Relaxed structures from a DFT study of Bi on Si's site in SiC (P63mc)

They can include metastable forms and reference structures, such as a clean host or a free molecule. Learned potentials proposed many of the starting structures, and made any amorphous part.

A periodic cell (BiC48Si47, charge +1), relaxed in r2SCAN:
96
Lattice="0 0 10.0772 9.2335 5.3309 0 0 10.6619 0" pbc="T T T"
Bi 0.004 0.002 0.013
Si 1.576 2.731 0.001
Si 3.079 5.331 0
Si 6.084 5.331 0.001
Si 1.575 7.934 0.001
Si 7.658 8.06 0.001
Si 3.153 10.662 0.001
Si 6.156 10.663 0
Si 7.658 13.265 0.001
C 1.537 2.664 1.888
C 4.615 2.666 1.882
C 3.077 5.331 1.884
C 6.156 5.33 1.888
C 1.538 7.998 1.888
C 4.616 7.996 1.882
C 7.695 7.996 1.888
C 3.076 10.661 1.888
C 6.155 10.661 1.884
C 9.232 10.662 1.882
C 7.693 13.328 1.888
C -0.001 0 2.158
Si 3.079 1.778 2.521
Si 1.538 4.45 2.518
Si 4.608 4.439 2.518
Si 3.082 7.103 2.518
Si 6.15 7.109 2.521
Si 4.622 9.77 2.518
Si 7.692 9.78 2.518
Si 6.147 12.434 2.518
Si 9.231 12.434 2.521
Si 7.652 4.418 2.584
Si 9.231 7.154 2.585
Si 1.577 9.749 2.585
C 3.075 1.776 4.412
C 1.538 4.45 4.405
C 4.61 4.439 4.405
C -0.001 7.11 4.412
C 3.084 7.105 4.405
C 6.157 7.107 4.412
C 4.622 9.769 4.405
C 7.694 9.781 4.405
C 6.148 12.436 4.405
C -0.001 1.795 4.458
C 7.678 4.434 4.458
C 1.554 9.764 4.458
Si 1.548 2.683 5.039
Si 4.615 2.665 5.034
Si 0 5.332 5.034
Si 3.078 5.331 5.03
Si 6.136 5.33 5.038
Si 1.549 7.98 5.039
Si 4.618 7.996 5.033
Si 7.686 8.014 5.039
Si 3.097 10.661 5.038
Si 6.156 10.662 5.029
Si 7.684 13.311 5.038
Si 0 0 5.056
C 1.548 2.686 6.914
C 4.618 2.666 6.922
C 0 5.33 6.922
C 3.079 5.331 6.915
C 6.135 5.329 6.913
C 1.552 7.979 6.914
C 4.615 7.998 6.922
C 7.686 8.017 6.914
C 3.1 10.659 6.914
C 6.156 10.662 6.915
C 7.681 13.31 6.913
C 0.001 0 6.968
Si 1.584 0.914 7.499
Si 0.001 3.555 7.548
Si 6.156 3.554 7.547
Si 7.653 6.244 7.5
Si 0.001 8.836 7.5
Si 3.079 8.885 7.548
Si 3.089 3.564 7.551
Si 1.543 6.206 7.552
Si 4.605 6.225 7.551
Si 6.146 8.895 7.551
Si 7.693 11.537 7.551
Si 4.631 11.555 7.552
C 1.753 1.012 9.371
C 0.001 3.544 9.447
C 3.108 3.58 9.447
C 6.166 3.56 9.446
C 1.548 6.182 9.447
C 4.585 6.234 9.446
C 7.488 6.34 9.371
C 0 8.645 9.371
C 3.069 8.891 9.447
C 6.127 8.911 9.447
C 7.69 11.516 9.446
C 4.655 11.564 9.447
Si 4.624 2.67 10.074
Si 0.001 5.323 10.074
Si 4.61 8.002 10.074

A periodic cell (BiC48Si47, charge -1), relaxed in r2SCAN:
96
Lattice="0 0 10.0772 9.2335 5.3309 0 0 10.6619 0" pbc="T T T"
Bi 9.14 5.28 0.007
C 1.544 2.671 1.885
C 4.626 2.671 1.874
C 0.005 5.332 1.875
C 3.085 5.329 1.881
C 6.173 5.335 1.872
C 1.549 8.002 1.875
C 4.621 8 1.875
C 7.704 8.001 1.875
C 3.086 10.663 1.886
C 6.157 10.668 1.882
C 7.707 13.34 1.873
C 0.036 0.02 2.272
Si 3.085 1.781 2.515
Si 1.544 4.449 2.513
Si 4.623 4.446 2.507
Si 0.009 7.111 2.509
Si 3.088 7.104 2.508
Si 6.162 7.114 2.508
Si 4.625 9.775 2.513
Si 7.696 9.784 2.507
Si 6.162 12.442 2.507
Si 0.011 1.811 2.593
Si 7.691 4.441 2.583
Si 1.575 9.766 2.594
C 3.079 1.777 4.411
C 4.615 4.44 4.394
C 1.544 4.455 4.402
C 0.008 7.116 4.403
C 3.097 7.099 4.394
C 6.167 7.11 4.403
C 4.631 9.771 4.403
C 7.697 9.794 4.394
C 6.152 12.439 4.394
C 0.004 1.82 4.47
C 7.676 4.432 4.457
C 1.578 9.755 4.47
Si 0.006 0.003 5.038
Si 1.546 2.689 5.048
Si 4.621 2.668 5.03
Si 0.005 5.339 5.031
Si 3.084 5.331 5.027
Si 6.144 5.325 5.033
Si 1.571 7.981 5.037
Si 4.626 7.996 5.031
Si 7.698 8.03 5.037
Si 3.103 10.656 5.048
Si 6.159 10.667 5.027
Si 7.684 13.319 5.034
C 1.55 2.682 6.917
C 4.618 2.666 6.917
C 0 5.333 6.918
C 3.079 5.326 6.912
C 6.125 5.323 6.893
C 1.572 7.968 6.893
C 4.619 7.994 6.918
C 7.687 8.039 6.891
C 3.098 10.662 6.917
C 6.152 10.664 6.912
C 7.674 13.304 6.894
C 9.222 5.324 6.964
Si -0.001 3.553 7.536
Si 6.161 3.556 7.528
Si 7.625 6.272 7.495
Si 0.012 8.799 7.496
Si 3.078 8.884 7.537
Si 1.571 11.567 7.524
Si 3.089 3.557 7.552
Si 1.54 6.212 7.555
Si 4.611 6.222 7.554
Si 6.15 8.889 7.555
Si 7.694 11.542 7.553
Si 4.625 11.557 7.552
C 7.354 6.446 9.282
C 0.027 8.481 9.284
C 1.738 1.003 9.369
C 3.106 3.567 9.446
C 6.174 3.564 9.431
C 1.559 6.147 9.447
C 4.55 6.227 9.447
C 3.066 8.886 9.438
C 6.102 8.938 9.447
C 9.229 8.873 9.438
C 7.668 11.489 9.447
C 4.643 11.567 9.446
Si 6.084 5.357 10.045
Si 1.569 7.911 10.048
Si 7.635 8.065 10.048
Si 7.682 13.253 10.046
Si 1.567 2.701 10.064
Si 4.628 2.672 10.061
Si 3.074 5.312 10.075
Si 4.602 8.001 10.06
Si 9.23 10.647 10.061
Si 3.123 10.668 10.064
Si 6.138 10.668 10.075

A periodic cell (BiC48Si47, atomic moments summing to 0.5 μB), relaxed in r2SCAN:
96
Lattice="0 0 10.0772 9.2335 5.3309 0 0 10.6619 0" pbc="T T T"
Si 3.077 5.326 0.001
Bi 9.208 5.318 0.014
Si 6.15 10.664 0.001
C 1.539 2.668 1.889
C 4.618 2.667 1.882
C 0.001 5.332 1.882
C 3.079 5.331 1.885
C 6.161 5.33 1.884
C 1.542 8 1.886
C 4.619 7.997 1.882
C 7.7 7.998 1.886
C 3.08 10.66 1.889
C 6.156 10.663 1.885
C 7.696 13.333 1.884
C 0.01 0.005 2.228
Si 3.079 1.778 2.52
Si 4.612 4.441 2.516
Si 1.54 4.45 2.519
Si 0.001 7.108 2.518
Si 3.084 7.104 2.517
Si 6.156 7.109 2.518
Si 4.624 9.771 2.519
Si 7.694 9.781 2.517
Si 6.152 12.436 2.516
Si 0.003 1.813 2.593
Si 7.669 4.428 2.591
Si 1.571 9.758 2.593
C 3.076 1.776 4.414
C 4.61 4.438 4.403
C 1.54 4.453 4.406
C 0.002 7.114 4.411
C 3.088 7.104 4.403
C 6.162 7.107 4.411
C 4.626 9.769 4.406
C 7.696 9.785 4.403
C 6.148 12.436 4.403
C 0.001 1.807 4.467
C 7.673 4.431 4.464
C 1.565 9.76 4.467
Si 1.546 2.687 5.045
Si 4.616 2.666 5.036
Si 0.002 5.336 5.035
Si 3.08 5.332 5.031
Si 6.138 5.326 5.041
Si 1.558 7.982 5.043
Si 4.622 7.995 5.035
Si 7.692 8.02 5.043
Si 3.1 10.657 5.045
Si 6.157 10.663 5.031
Si 7.681 13.315 5.041
Si 0.002 0.001 5.052
C 1.548 2.687 6.915
C 4.617 2.666 6.924
C 0 5.332 6.923
C 3.078 5.329 6.916
C 6.128 5.326 6.908
C 1.559 7.975 6.908
C 4.618 7.996 6.923
C 7.686 8.025 6.908
C 3.101 10.659 6.915
C 6.154 10.663 6.915
C 7.677 13.307 6.908
C 9.23 5.329 6.969
Si 1.586 0.915 7.514
Si 0 3.555 7.545
Si 6.157 3.555 7.542
Si 7.639 6.256 7.503
Si 0.004 8.819 7.504
Si 3.079 8.884 7.545
Si 3.088 3.561 7.556
Si 1.543 6.209 7.556
Si 4.606 6.223 7.555
Si 6.149 8.893 7.556
Si 7.693 11.539 7.555
Si 4.628 11.555 7.556
C 7.423 6.387 9.333
C 0.009 8.568 9.334
C 1.772 1.023 9.358
C 0 3.543 9.446
C 6.169 3.562 9.445
C 3.069 8.89 9.446
C 3.108 3.58 9.451
C 1.553 6.169 9.45
C 4.568 6.233 9.45
C 6.119 8.923 9.45
C 7.681 11.502 9.45
C 4.655 11.564 9.45
Si 1.577 2.716 10.071
Si 4.625 2.67 10.071
Si 0 5.32 10.071
Si 6.083 5.344 10.066
Si 1.569 7.927 10.067
Si 4.607 8.002 10.071
Si 7.649 8.058 10.067
Si 3.141 10.669 10.071
Si 7.67 13.259 10.066

A periodic cell (BiC48Si47, charge +1), relaxed in r2SCAN:
96
Lattice="0 0 10.0772 9.2335 5.3309 0 0 10.6619 0" pbc="T T T"
C 1.754 2.789 1.798
C 7.482 8.116 1.798
C 9.231 15.748 1.799
C 6.165 5.336 1.89
C 3.108 5.356 1.881
C 1.543 7.954 1.882
C 4.58 8.012 1.881
C 9.231 10.648 1.89
C 3.064 10.667 1.89
C 6.12 10.686 1.882
C 4.654 13.341 1.881
C 7.69 13.288 1.881
Bi 0.001 1.777 2.521
Si 4.624 4.447 2.52
Si 1.579 4.503 2.519
Si 3.076 7.106 2.518
Si 6.081 7.112 2.52
Si 1.567 9.705 2.519
Si 4.603 9.779 2.521
Si 7.649 9.831 2.519
Si 3.15 12.444 2.52
Si 6.153 12.438 2.518
Si 9.231 12.425 2.52
Si 7.661 15.037 2.52
C 3.076 1.78 4.412
C 1.541 4.439 4.412
C 4.619 4.444 4.411
C 3.077 7.108 4.408
C 6.155 7.111 4.412
C 1.534 9.771 4.412
C 4.612 9.775 4.412
C 7.691 9.77 4.412
C 6.155 12.438 4.408
C 9.232 12.434 4.411
C 7.697 15.102 4.412
C -0.001 1.776 4.676
Si 4.625 2.669 5.038
Si 0 5.329 5.039
Si 3.085 5.336 5.038
Si 6.156 5.331 5.039
Si 1.539 7.987 5.038
Si 4.608 8 5.038
Si 3.076 10.662 5.039
Si 6.148 10.666 5.038
Si 7.694 13.318 5.038
Si 1.58 2.689 5.104
Si 7.653 8.019 5.103
Si -0.001 10.614 5.103
C 0 5.328 6.925
C 3.084 5.336 6.92
C 6.157 5.332 6.925
C 1.541 7.988 6.919
C 4.609 7.998 6.92
C 3.076 10.662 6.925
C 6.15 10.667 6.92
C 4.625 13.329 6.92
C 7.693 13.319 6.92
C 1.558 2.676 6.97
C 7.676 8.007 6.969
C 0 10.64 6.969
Si 0.001 3.561 7.566
Si 3.106 3.57 7.557
Si 1.543 6.214 7.554
Si 4.62 6.225 7.554
Si 7.689 6.216 7.565
Si 0.001 8.853 7.557
Si 3.072 8.884 7.554
Si 6.129 8.9 7.557
Si 1.546 11.546 7.566
Si 7.692 11.545 7.554
Si 4.615 11.556 7.554
Si 6.163 14.215 7.554
C 3.115 3.575 9.432
C 1.544 6.209 9.449
C 4.626 6.229 9.449
C 0.002 8.845 9.432
C 3.068 8.887 9.449
C 6.122 8.906 9.432
C 7.692 11.54 9.449
C 4.61 11.559 9.449
C 6.168 14.218 9.449
C 1.539 0.889 9.461
C 0.001 3.553 9.46
C 7.697 6.22 9.46
Si 1.58 2.689 10.011
Si 7.655 8.019 10.011
Si 0 10.616 10.012
Si 0 5.331 10.075
Si 3.091 5.341 10.07
Si 6.155 5.331 10.075
Si 1.541 7.98 10.07
Si 4.603 8.003 10.07
Si 3.078 10.662 10.075
Si 6.142 10.671 10.071
Si 4.632 13.333 10.07
Si 7.693 13.312 10.07

A periodic cell (BiC48Si47, charge -1), relaxed in r2SCAN:
96
Lattice="0 0 10.0772 9.2335 5.3309 0 0 10.6619 0" pbc="T T T"
Si 4.636 2.678 0.011
Si 0.003 5.332 0.017
Si 3.099 5.341 0.011
Si 6.17 5.339 0.017
Si 1.54 7.974 0.013
Si 4.597 8.013 0.006
Si 3.082 10.663 0.018
Si 6.136 10.673 0.013
Si 7.698 13.303 0.006
C 1.782 2.804 1.825
C 7.357 8.237 1.779
C 0.042 10.255 1.781
C 0.002 5.319 1.902
C 6.186 5.348 1.904
C 3.117 5.353 1.892
C 1.563 7.926 1.895
C 4.554 8.011 1.887
C 3.069 10.668 1.902
C 6.106 10.718 1.894
C 4.656 13.348 1.892
C 7.678 13.266 1.887
Si 1.586 4.484 2.525
Si 4.634 4.452 2.522
Si 0.001 7.092 2.515
Si 3.079 7.093 2.518
Si 6.078 7.149 2.513
Bi 9.166 7.071 2.463
Si 1.569 9.681 2.52
Si 4.604 9.782 2.513
Si 7.628 9.846 2.519
Si 6.144 12.446 2.518
Si 3.137 12.458 2.526
Si 7.692 15.017 2.513
C 3.08 1.783 4.425
C 1.545 4.441 4.425
C 4.622 4.445 4.419
C 3.078 7.103 4.412
C 6.157 7.117 4.415
C 1.538 9.761 4.421
C 4.61 9.775 4.414
C 7.684 9.777 4.421
C 6.152 12.441 4.412
C 9.231 12.432 4.415
C 7.704 15.101 4.415
C 0.01 1.782 4.697
Si 4.624 2.67 5.044
Si 3.086 5.334 5.044
Si 6.165 5.336 5.036
Si 1.54 7.985 5.04
Si 4.61 7.998 5.037
Si 3.075 10.662 5.04
Si 6.147 10.668 5.039
Si 9.232 10.658 5.041
Si 7.693 13.32 5.037
Si 1.567 2.681 5.102
Si 7.674 8.016 5.102
Si 0.007 10.633 5.102
C 4.625 2.672 6.929
C 0 5.325 6.932
C 3.087 5.334 6.929
C 6.164 5.335 6.931
C 1.54 7.982 6.923
C 4.603 7.997 6.92
C 3.073 10.664 6.932
C 6.144 10.67 6.922
C 7.689 13.315 6.921
C 1.561 2.678 6.981
C 7.671 8.01 6.977
C 0 10.635 6.977
Si 0.001 3.557 7.584
Si 3.104 3.569 7.572
Si 1.545 6.211 7.565
Si 4.624 6.226 7.563
Si 7.697 6.22 7.588
Si 0 8.847 7.559
Si 3.069 8.884 7.562
Si 6.123 8.902 7.559
Si 1.543 11.549 7.584
Si 7.69 11.542 7.562
Si 4.613 11.559 7.565
Si 6.165 14.218 7.563
C 3.119 3.578 9.444
C 0.003 8.83 9.422
C 6.109 8.915 9.421
C 1.545 0.891 9.479
C 0.005 3.557 9.479
C 1.552 6.207 9.457
C 4.634 6.234 9.459
C 7.712 6.23 9.489
C 3.064 8.89 9.454
C 7.692 11.536 9.455
C 4.613 11.568 9.456
C 6.176 14.223 9.458
Si 7.636 8.048 10.049
Si 0.015 10.587 10.049
Si 1.585 2.692 10.057

A periodic cell (BiC48Si47, atomic moments summing to 0.5 μB), relaxed in r2SCAN:
96
Lattice="0 0 10.0772 9.2335 5.3309 0 0 10.6619 0" pbc="T T T"
Si 0 5.325 0
Si 6.163 5.332 0.001
Si 3.076 10.659 0
C 1.771 2.795 1.806
C 7.409 8.182 1.777
C 0.024 10.32 1.779
C 6.176 5.338 1.891
C 3.112 5.351 1.88
C 1.554 7.933 1.879
C 4.566 8.009 1.877
C 9.232 10.645 1.889
C 3.066 10.665 1.889
C 6.11 10.701 1.879
C 4.656 13.342 1.88
C 7.683 13.272 1.877
Si 4.629 4.446 2.513
Si 1.583 4.489 2.513
Si -0.001 7.089 2.509
Si 3.078 7.096 2.51
Si 6.077 7.127 2.508
Bi 9.192 7.081 2.48
Si 1.57 9.684 2.51
Si 4.602 9.777 2.509
Si 7.634 9.84 2.51
Si 3.144 12.449 2.514
Si 6.148 12.439 2.51
Si 7.677 15.023 2.508
C 3.079 1.779 4.411
C 1.544 4.437 4.41
C 4.622 4.441 4.407
C 3.078 7.101 4.402
C 6.155 7.111 4.405
C 1.536 9.762 4.407
C 4.609 9.772 4.405
C 7.686 9.771 4.407
C 6.154 12.436 4.402
C 9.232 12.428 4.405
C 7.702 15.097 4.405
C 0.008 1.778 4.686
Si -0.001 5.324 5.032
Si 3.087 5.331 5.034
Si 6.162 5.33 5.03
Si 1.54 7.981 5.03
Si 4.608 7.997 5.029
Si 3.074 10.659 5.032
Si 6.146 10.664 5.03
Si 4.625 13.328 5.034
Si 7.694 13.314 5.029
Si 1.574 2.682 5.097
Si 7.665 8.013 5.093
Si 0.004 10.623 5.093
C 0 5.322 6.92
C 3.087 5.332 6.917
C 6.162 5.331 6.92
C 1.54 7.981 6.912
C 4.606 7.995 6.912
C 3.073 10.661 6.92
C 6.146 10.665 6.912
C 4.626 13.329 6.917
C 7.691 13.313 6.912
C 1.562 2.675 6.968
C 7.673 8.005 6.963
C 0 10.633 6.963
Si 0 8.846 7.549
Si 3.07 8.881 7.549
Si 6.126 8.899 7.549
Si 7.691 11.539 7.55
Si 0.002 3.555 7.567
Si 3.107 3.567 7.558
Si 1.544 6.208 7.551
Si 4.623 6.223 7.551
Si 7.694 6.215 7.568
Si 1.544 11.546 7.567
Si 4.613 11.555 7.551
Si 6.165 14.214 7.551
C 3.115 3.572 9.431
C 1.547 6.202 9.444
C 4.63 6.227 9.447
C 0.002 8.832 9.417
C 3.065 8.885 9.443
C 6.113 8.907 9.417
C 7.691 11.533 9.444
C 4.608 11.56 9.444
C 6.172 14.217 9.447
C 1.539 0.888 9.461
C 0.002 3.549 9.461
C 7.705 6.222 9.465
Si 1.582 2.687 10.031
Si 7.643 8.03 10.02
Si 0.007 10.595 10.021
Si 3.094 5.337 10.073
Si 1.539 7.971 10.072
Si 4.598 8.004 10.069
Si 6.137 10.669 10.071
Si 4.633 13.333 10.072
Si 7.696 13.303 10.069

A periodic cell (BiC92Si91, charge +1), relaxed in r2SCAN:
184
Lattice="1.5389 7.9964 10.0772 10.7724 7.9964 0 -9.2335 10.6619 0" pbc="T T T"
Si -0.001 5.333 -0.001
Si 6.158 5.334 0.005
Si -4.619 7.998 0.003
Si -1.542 7.992 0.009
Si 1.539 7.992 0.009
Si 4.617 8 0.002
Si -6.152 10.659 0
Si -3.079 10.657 0.008
Si -0.003 10.654 0.011
Si 3.072 10.657 0.006
Si -4.603 13.329 0
Si -1.538 13.32 0.009
Si 1.54 13.319 0.007
Si 4.616 13.323 0.005
C 1.754 2.789 1.801
C 9.017 10.785 1.799
C 1.539 18.406 1.799
C 0 5.324 1.895
C 3.108 5.364 1.887
C -4.626 8.003 1.892
C -1.543 7.994 1.896
C 1.539 7.994 1.896
C 4.624 8.005 1.892
C 7.702 7.997 1.892
C -6.163 10.665 1.895
C -3.082 10.656 1.895
C -0.004 10.655 1.897
C 3.064 10.659 1.893
C 6.113 10.668 1.885
C -4.573 13.333 1.889
C -1.532 13.313 1.894
C 1.54 13.315 1.893
C 4.615 13.317 1.891
C 7.664 13.36 1.886
C -0.013 15.948 1.886
C 3.09 15.95 1.888
C -3.069 15.996 1.892
Si -1.585 4.507 2.52
Si 1.584 4.508 2.521
Si -3.091 7.126 2.524
Si -0.001 7.112 2.526
Si 3.09 7.126 2.523
Si 6.153 7.107 2.525
Si -4.617 9.771 2.525
Si -1.541 9.77 2.525
Si 1.532 9.771 2.525
Si 4.594 9.777 2.521
Si 7.614 9.776 2.52
Bi 10.772 9.771 2.526
Si -6.077 12.444 2.523
Si -3.056 12.431 2.524
Si 0.003 12.431 2.524
Si 3.075 12.432 2.523
Si 6.143 12.441 2.523
Si -4.6 15.111 2.524
Si -1.546 15.081 2.523
Si 1.538 15.082 2.524
Si 4.624 15.084 2.522
Si -0.034 17.694 2.522
Si 3.112 17.695 2.523
C 1.541 4.436 4.416
C -0.003 7.104 4.418
C 3.081 7.107 4.418
C -4.622 9.771 4.416
C -1.542 9.77 4.418
C 1.536 9.77 4.419
C 4.615 9.773 4.416
C 7.696 9.774 4.414
C -6.158 12.44 4.417
C -3.077 12.436 4.417
C -0.001 12.434 4.418
C 3.076 12.436 4.417
C 6.153 12.438 4.416
C 9.229 12.433 4.414
C -4.612 15.104 4.416
C -1.539 15.101 4.416
C 1.537 15.098 4.418
C 4.615 15.102 4.416
C 7.69 15.104 4.418
C -3.077 17.77 4.418
C 0.003 17.767 4.417
C 3.071 17.767 4.417
C 1.539 20.432 4.681
Si -0.003 5.33 5.04
Si -1.543 7.995 5.041
Si 1.538 7.994 5.039
Si 4.618 7.997 5.042
Si -3.082 10.658 5.038
Si -0.004 10.659 5.04
Si 3.075 10.661 5.039
Si 6.149 10.664 5.042
Si -4.608 13.329 5.045
Si -1.538 13.325 5.04
Si 1.537 13.321 5.043
Si 4.612 13.327 5.039
Si 7.684 13.33 5.045
Si -6.144 15.994 5.042
Si -3.074 15.992 5.043
Si 0 15.98 5.047
Si 3.074 15.98 5.047
Si 6.151 15.992 5.044
Si -1.542 18.655 5.046
Si 4.617 18.654 5.046
Si 9.193 10.682 5.111
Si 1.537 18.609 5.113
Si 3.117 21.344 5.112
C 1.539 7.99 6.929
C -3.085 10.659 6.922
C -0.005 10.661 6.93
C 3.079 10.661 6.929
C 6.16 10.661 6.926
C -4.614 13.326 6.93
C -1.541 13.329 6.924
C 1.537 13.322 6.931
C 4.618 13.33 6.924
C 7.693 13.328 6.932
C 10.769 13.319 6.923
C -6.149 15.987 6.925
C -3.078 15.994 6.93
C -0.001 15.987 6.934
C 3.075 15.987 6.934
C 6.154 15.995 6.93
C 9.233 15.991 6.929
C -4.616 18.659 6.93
C -1.54 18.657 6.931
C 4.613 18.655 6.931
C 1.537 18.637 6.974
C -0.015 21.328 6.972
C 3.093 21.328 6.972
Si -1.554 11.555 7.542
Si 4.627 11.557 7.543
Si -7.693 16.864 7.541
Si -0.002 8.881 7.551
Si 3.079 8.883 7.553
Si 1.537 11.549 7.554
Si 7.686 11.557 7.58
Si -3.077 14.218 7.56
Si -0.002 14.21 7.561
Si 3.077 14.21 7.561
Si 6.155 14.22 7.559
Si 9.233 14.215 7.558
Si -4.615 16.883 7.559
Si -1.539 16.878 7.564
Si 1.537 16.862 7.584
Si 4.614 16.877 7.563
Si 7.693 16.881 7.558
Si -3.078 19.548 7.561
Si -0.007 19.539 7.58
Si 3.081 19.539 7.579
Si 6.152 19.544 7.559
Si 1.539 22.212 7.576
Si 4.631 22.213 7.579
C -1.571 11.566 9.425
C 4.646 11.566 9.426
C 3.078 24.841 9.424
C 3.077 8.883 9.457
C 1.537 11.547 9.458
C -3.085 14.22 9.453
C -0.003 14.213 9.457
C 3.079 14.212 9.457
C 6.162 14.222 9.453
C 9.237 14.213 9.453
C -4.619 16.881 9.455
C -1.54 16.879 9.458
C 1.537 16.87 9.47
C 4.614 16.878 9.457
C 7.694 16.882 9.453
C 10.773 16.879 9.456
C -3.077 19.548 9.457
C -0.003 19.541 9.466
C 3.074 19.54 9.465
C 6.145 19.546 9.452
C -1.535 22.216 9.465
C 1.538 22.202 9.461
C 4.621 22.205 9.463
Si -0.043 10.683 10.01
Si 3.118 10.684 10.011
Si -7.695 18.609 10.01
Si -1.551 13.337 10.072
Si 4.628 13.338 10.072
Si 9.229 15.989 10.074
Si 7.677 18.659 10.071
Si 1.535 23.973 10.074
Si 4.623 23.974 10.076

A periodic cell (BiC92Si91, atomic moments summing to 0.5 μB), relaxed in r2SCAN:
184
Lattice="1.5389 7.9964 10.0772 10.7724 7.9964 0 -9.2335 10.6619 0" pbc="T T T"
Si -3.092 5.341 0
Si 0 5.329 0.01
Si 3.094 5.343 0.001
Si 6.161 5.332 0.009
Si -4.624 7.997 0.006
Si -1.544 7.989 0.012
Si 1.541 7.989 0.013
Si 4.622 8 0.007
Si 7.696 7.992 0.009
Si -6.159 10.662 0.009
Si -3.084 10.654 0.011
Si -0.006 10.65 0.013
Si 3.071 10.655 0.01
Si -4.601 13.33 0.003
Si -1.538 13.317 0.011
Si 1.541 13.316 0.009
Si 4.616 13.318 0.006
Si -0.003 15.969 0.002
Si 3.082 15.972 0.002
C 1.83 2.835 1.797
C 8.949 10.825 1.799
C 1.536 18.314 1.795
C 0 5.325 1.901
C 3.115 5.38 1.889
C -4.628 8.005 1.894
C -1.541 7.993 1.899
C 1.539 7.994 1.9
C 4.627 8.01 1.895
C 7.703 7.997 1.9
C -3.082 10.65 1.898
C -6.167 10.666 1.9
C -0.008 10.652 1.9
C 3.058 10.654 1.897
C 6.099 10.665 1.887
C -4.555 13.329 1.889
C -1.528 13.304 1.897
C 1.54 13.308 1.896
C 4.613 13.309 1.894
C 7.659 13.375 1.888
C -0.023 15.93 1.89
C 3.101 15.932 1.89
C -3.067 15.995 1.895
Si -1.594 4.502 2.522
Si 1.596 4.503 2.522
Si -3.093 7.129 2.527
Si -0.001 7.106 2.53
Si 3.095 7.131 2.526
Si 6.159 7.11 2.527
Si -4.625 9.774 2.527
Si -1.544 9.766 2.53
Si 1.528 9.768 2.53
Si 4.592 9.776 2.527
Si 7.615 9.787 2.521
Bi 10.778 9.768 2.466
Si -3.054 12.425 2.525
Si 0.004 12.425 2.53
Si 3.074 12.427 2.528
Si 6.145 12.438 2.522
Si -6.076 12.455 2.523
Si -4.601 15.111 2.52
Si -1.547 15.073 2.525
Si 1.539 15.079 2.523
Si 4.627 15.077 2.525
Si -0.026 17.684 2.522
Si 3.101 17.685 2.522
C 1.545 4.442 4.418
C -0.001 7.104 4.423
C 3.081 7.109 4.422
C -4.623 9.771 4.42
C -1.543 9.768 4.423
C 1.535 9.769 4.425
C 4.612 9.772 4.423
C 7.692 9.772 4.417
C -6.154 12.44 4.418
C -3.075 12.432 4.419
C 0 12.432 4.424
C 3.077 12.433 4.423
C 6.155 12.435 4.418
C 9.226 12.436 4.418
C -4.612 15.102 4.415
C -1.541 15.097 4.42
C 1.538 15.095 4.421
C 4.617 15.098 4.42
C 7.691 15.106 4.423
C -3.077 17.768 4.421
C 0.001 17.76 4.42
C 3.072 17.761 4.42
C 1.537 20.433 4.678
Si -0.003 5.325 5.039
Si -1.54 7.993 5.048
Si 1.539 7.993 5.047
Si 4.618 7.996 5.048
Si -3.083 10.656 5.042
Si -0.004 10.656 5.048
Si 3.074 10.658 5.048
Si 6.153 10.66 5.043
Si -4.611 13.326 5.043
Si -1.539 13.323 5.044
Si 1.538 13.32 5.047
Si 4.616 13.324 5.042
Si 7.688 13.328 5.046
Si -6.146 15.992 5.042
Si -3.076 15.991 5.043
Si -0.001 15.981 5.047
Si 3.076 15.982 5.048
Si 6.152 15.991 5.046
Si -1.539 18.655 5.044
Si 4.612 18.656 5.042
Si 9.204 10.674 5.097
Si 1.536 18.622 5.1
Si 3.105 21.338 5.097
C 1.537 7.989 6.936
C -3.087 10.656 6.925
C -0.005 10.659 6.937
C 3.078 10.661 6.938
C 6.16 10.658 6.927
C -4.614 13.324 6.931
C -1.54 13.33 6.927
C 1.539 13.323 6.936
C 4.618 13.331 6.926
C 7.693 13.327 6.934
C 10.768 13.316 6.924
C -6.147 15.986 6.926
C -3.078 15.992 6.932
C 0 15.985 6.937
C 3.077 15.985 6.937
C 6.154 15.993 6.933
C 9.233 15.988 6.936
C -4.616 18.657 6.937
C -1.538 18.654 6.934
C 4.61 18.655 6.931
C 1.536 18.633 6.972
C -0.016 21.326 6.969
C 3.094 21.326 6.968
Si -1.555 11.555 7.544
Si 4.63 11.556 7.545
Si -7.694 16.859 7.544
Si -0.002 8.881 7.567
Si 3.077 8.882 7.565
Si 1.536 11.548 7.566
Si 7.687 11.554 7.579
Si -3.08 14.215 7.561
Si -0.001 14.21 7.567
Si 3.079 14.21 7.567
Si 6.157 14.218 7.563
Si 9.234 14.211 7.564
Si -4.616 16.88 7.565
Si -1.539 16.876 7.566
Si 1.538 16.862 7.585
Si 4.615 16.878 7.566
Si 7.693 16.879 7.564
Si -3.077 19.545 7.565
Si -0.005 19.539 7.58
Si 3.078 19.539 7.58
Si 6.15 19.543 7.56
Si 1.539 22.207 7.575
Si 4.628 22.211 7.577
C -1.575 11.568 9.421
C 4.653 11.57 9.421
C 3.078 24.831 9.42
C 3.073 8.885 9.467
C 1.539 11.547 9.467
C -3.087 14.22 9.454
C -0.002 14.21 9.462
C 3.08 14.21 9.462
C 6.166 14.224 9.455
C 9.239 14.212 9.459
C -4.622 16.881 9.46
C -1.542 16.876 9.461
C 1.537 16.867 9.473
C 4.616 16.877 9.461
C 7.699 16.882 9.459
C 10.774 16.88 9.469
C -3.079 19.546 9.461
C -0.006 19.536 9.47
C 3.072 19.536 9.468
C 6.142 19.541 9.453
C -1.532 22.215 9.466
C 1.539 22.196 9.463
C 4.622 22.199 9.463
Si -0.049 10.688 10.035
Si 3.128 10.691 10.036
Si 3.077 26.592 10.035
Si 7.677 18.66 10.076
